Relaxed surfaces of BiSb7Te12 (C2/m)

Miller indices refer to the conventional cell with roughly a = 15.2 Å, b = 17.5 Å, c = 12.1 Å, beta = 114.7°. A slab's termination, or an adsorbate's site, needn't be the most stable one. Unless it was free, the lattice is the bulk crystal's, which may come from another functional.

A (001) slab (2 Bi, 14 Sb and 24 Te atoms), relaxed in r2SCAN+rVV10:
40
Lattice="11.3852 0 0 -1.6189 11.2695 0 0 0 21.8854" pbc="T T F"
Te 10.484 2.353 7.233
Te 3.321 3.832 7.233
Te 0.838 10.712 7.233
Te 6.494 0.933 7.276
Te 7.325 5.179 7.283
Te 0 6.56 7.276
Te 4.085 7.987 7.283
Te 8.137 9.389 7.291
Bi 1.641 1.894 8.931
Sb 9.75 4.674 8.926
Sb 3.24 10.315 8.926
Sb 8.926 0.471 8.961
Sb 5.705 3.303 8.951
Sb 2.458 6.117 8.951
Sb 6.525 7.529 8.994
Sb -0.803 8.902 8.961
Te 0 0 10.943
Te 4.083 1.408 10.943
Te 8.134 2.817 10.943
Te 0.813 4.242 10.943
Te 4.883 5.635 10.943
Te 8.953 7.028 10.942
Te 1.632 8.452 10.943
Te 5.683 9.862 10.942
Sb 10.569 2.368 12.924
Sb 3.242 3.74 12.891
Sb 7.308 5.153 12.934
Sb 4.061 7.967 12.934
Sb 0.841 10.798 12.924
Sb 6.526 0.954 12.96
Sb 0.017 6.596 12.96
Bi 8.125 9.376 12.954
Te 1.629 1.88 14.594
Te 5.681 3.283 14.603
Te 9.766 4.709 14.609
Te 2.441 6.09 14.603
Te 3.273 10.336 14.609
Te 8.928 0.557 14.652
Te 6.446 7.438 14.653
Te -0.718 8.917 14.652

A (001) slab (4 Bi, 28 Sb and 48 Te atoms), relaxed in r2SCAN+rVV10 with the first 48 atoms held:
80
Lattice="11.3852 0 0 -1.6189 11.2695 0 0 0 32.2991" pbc="T T F"
Te 0 0 10.943
Te 4.085 1.408 10.946
Te 8.134 2.817 10.943
Te 0.813 4.244 10.946
Te 4.883 5.635 10.943
Te 8.953 7.025 10.939
Te 1.632 8.452 10.943
Te 5.681 9.861 10.939
Sb 10.572 2.366 12.918
Sb 3.245 3.744 12.888
Sb 7.311 5.152 12.93
Sb 4.06 7.969 12.93
Bi 8.126 9.377 12.946
Sb 0.839 10.801 12.918
Sb 6.525 0.955 12.957
Sb 0.018 6.594 12.957
Te 1.636 1.888 14.594
Te 5.683 3.284 14.61
Te 9.768 4.697 14.609
Te 2.442 6.092 14.61
Te 3.26 10.337 14.609
Te 8.931 0.546 14.655
Te 6.451 7.444 14.654
Te -0.73 8.918 14.655
Te 0.064 0.073 17.645
Te 8.968 6.971 17.644
Te 5.625 9.868 17.644
Te 4.072 1.425 17.69
Te 8.131 2.82 17.69
Te 0.831 4.233 17.69
Te 4.879 5.629 17.705
Te 1.635 8.45 17.69
Sb 6.496 0.923 19.342
Sb -0.011 6.562 19.342
Sb 10.589 2.365 19.37
Sb 3.27 3.773 19.411
Sb 7.327 5.151 19.381
Sb 4.056 7.985 19.381
Bi 8.155 9.41 19.353
Sb 0.836 10.818 19.37
Te 8.946 0.492 21.36
Te 1.631 1.882 21.356
Te 5.701 3.273 21.353
Te 9.765 4.7 21.356
Te 2.429 6.109 21.353
Te 6.514 7.517 21.356
Te -0.786 8.925 21.36
Te 3.264 10.334 21.356
Te 10.484 2.353 7.233
Te 3.321 3.832 7.233
Te 0.838 10.712 7.233
Te 6.494 0.933 7.276
Te 7.325 5.179 7.283
Te 0 6.56 7.276
Te 4.085 7.987 7.283
Te 8.137 9.389 7.291
Bi 1.641 1.894 8.931
Sb 9.75 4.674 8.926
Sb 3.24 10.315 8.926
Sb 8.926 0.471 8.961
Sb 5.705 3.303 8.951
Sb 2.458 6.117 8.951
Sb 6.525 7.529 8.994
Sb -0.803 8.902 8.961
Sb 4.056 1.4 23.348
Sb 0.809 4.214 23.348
Sb 8.974 7.046 23.338
Sb 5.698 9.885 23.338
Sb 9.756 11.257 23.305
Sb 8.15 2.843 23.374
Bi 4.873 5.623 23.368
Sb 1.656 8.471 23.374
Te 6.514 0.957 25.023
Te 10.575 2.338 25.016
Te 0.021 6.584 25.023
Te 8.144 9.397 25.008
Te 0.81 10.8 25.016
Te 3.194 3.685 25.066
Te 7.415 5.164 25.066
Te 4.057 8.074 25.066
